Relaxed crystal structures

LiAlTe2 (I-42d), relaxed in r2SCANh:
{"group": "I-42d", "cell": {"a": 6.378, "c": 11.795}, "sites": [["Li", "4a", 0, 0, 0], ["Al", "4b", 0, 0, 0.5], ["Te", "8d", 0.2695, 0.25, 0.125]]}

LiInSe2 (I-42d), relaxed in r2SCANh:
{"group": "I-42d", "cell": {"a": 5.981, "c": 11.705}, "sites": [["Li", "4a", 0, 0, 0], ["In", "4b", 0, 0, 0.5], ["Se", "8d", 0.2443, 0.25, 0.125]]}

KAlS2 (I-42d), relaxed in r2SCANh:
{"group": "I-42d", "cell": {"a": 6.841, "c": 8.544}, "sites": [["K", "4a", 0, 0, 0], ["Al", "4b", 0, 0, 0.5], ["S", "8d", 0.3514, 0.25, 0.125]]}

KAlS2 (I-4m2), relaxed in r2SCANh:
{"group": "I-4m2", "cell": {"a": 3.662, "c": 13.485}, "sites": [["K", "2a", 0, 0, 0], ["Al", "2c", 0, 0.5, 0.25], ["S", "4e", 0, 0, 0.3504]]}
